Relaxed surfaces of SSbSc2 (R-3m)

Miller indices refer to the conventional cell with roughly a = 3.8 Å, c = 19.3 Å. A slab's termination, or an adsorbate's site, needn't be the most stable one. Unless it was free, the lattice is the bulk crystal's, which may come from another functional.

A (10-14) slab (6 S, 6 Sb and 12 Sc atoms), relaxed in PBEsol:
24
Lattice="3.8116 0 0 0 7.8465 0 0 0 28.8148" pbc="T T F"
Sb 1.906 2.008 7.255
S 1.906 5.963 7.58
Sc 0 4.129 7.693
Sc 0 7.781 7.81
Sc 1.906 6.125 10.212
S 0 0.037 10.307
Sc 1.906 1.797 10.298
Sb 0 3.955 10.415
Sc 0 0.112 12.865
S 1.906 1.884 12.981
Sb 1.906 5.804 13.077
Sc 0 3.649 13.223
Sc 1.906 1.905 15.592
Sb 0 7.597 15.737
S 0 3.671 15.834
Sc 1.906 5.443 15.95
Sb 1.906 1.6 18.399
Sc 0 3.758 18.517
S 1.906 5.517 18.508
Sc 0 7.276 18.602
Sc 1.906 5.62 21.004
Sc 1.906 1.425 21.121
S 0 7.438 21.235
Sb 0 3.547 21.559
